Relaxed structures: GaS on MoS2

In the stack, the two sheets are strained by up to about 3% to share a cell.

The stack (Ga6Mo4S14), relaxed in r2SCAN+rVV10:
24
Lattice="6.2702 0 0 -3.1351 5.4301 0 0 0 25.1217" pbc="T T F"
S 0.001 1.81 6.985
S 3.135 1.811 6.986
S -1.568 4.524 6.986
S 1.566 4.527 6.986
Mo 3.132 0.002 8.556
Mo -1.567 2.714 8.556
Mo 1.569 2.717 8.555
Mo 3.134 5.429 8.554
S 0.006 1.809 10.118
S 3.136 1.812 10.13
S -1.571 4.521 10.126
S 1.562 4.53 10.123
S 2.402 0.171 13.543
S 2.402 3.783 13.547
S -0.744 1.98 13.554
Ga 0.313 0.167 14.601
Ga 3.444 1.978 14.609
Ga 0.312 3.79 14.602
Ga 0.312 0.17 17.043
Ga 3.446 1.98 17.044
Ga 0.312 3.791 17.043
S 2.401 0.171 18.102
S -0.734 1.982 18.101
S 2.401 3.792 18.102
